Relaxed crystal structures

Ca2CdS3 (Immm), relaxed in r2SCAN+rVV10:
{"group": "Immm", "cell": {"a": 3.964, "b": 11.794, "c": 5.624}, "sites": [["Cd", "2a", 0, 0, 0], ["Ca", "4g", 0, 0.334, 0], ["S", "2c", 0.5, 0.5, 0], ["S", "4h", 0, 0.3387, 0.5]]}

Ca3CdS4 (Pmmm), relaxed in r2SCAN+rVV10:
{"group": "Pmmm", "cell": {"a": 3.978, "b": 7.906, "c": 5.633}, "sites": [["Cd", "1a", 0, 0, 0], ["Ca", "2p", 0.5, 0.2462, 0.5], ["Ca", "1e", 0, 0.5, 0], ["S", "1c", 0, 0, 0.5], ["S", "2o", 0.5, 0.242, 0], ["S", "1g", 0, 0.5, 0.5]]}

NaCa2ScS4 (Cmmm), relaxed in r2SCAN+rVV10:
{"group": "Cmmm", "cell": {"a": 11.113, "b": 7.963, "c": 3.88}, "sites": [["Sc", "2a", 0, 0, 0], ["Na", "2b", 0.5, 0, 0], ["Ca", "4f", 0.25, 0.25, 0.5], ["S", "4g", 0.2363, 0, 0], ["S", "4j", 0, 0.2248, 0.5]]}

Ca2MgCdS4 (R-3m), relaxed in r2SCAN+rVV10:
{"group": "R-3m", "cell": {"a": 3.897, "c": 37.856}, "sites": [["Cd", "3a", 0, 0, 0], ["Mg", "3b", 0, 0, 0.5], ["Ca", "6c", 0, 0, 0.2488], ["S", "6c", 0, 0, 0.129], ["S", "6c", 0, 0, 0.3739]]}

NaCa3ScS5 (Cm), relaxed in r2SCAN+rVV10:
{"group": "Cm", "cell": {"a": 12.425, "b": 5.557, "c": 8.746, "beta": 134.54}, "sites": [["Sc", "2a", 0, 0, 0], ["Na", "2a", 0.401, 0, 0.6072], ["Ca", "2a", 0.1976, 0, 0.7983], ["Ca", "2a", 0.7984, 0, 0.2103], ["Ca", "2a", 0.5999, 0, 0.4065], ["S", "2a", 0.9074, 0, 0.6294], ["S", "2a", 0.0876, 0, 0.3785], ["S", "2a", 0.2809, 0, 0.19], ["S", "2a", 0.7237, 0, 0.8203], ["S", "2a", 0.5007, 0, 0.009]]}
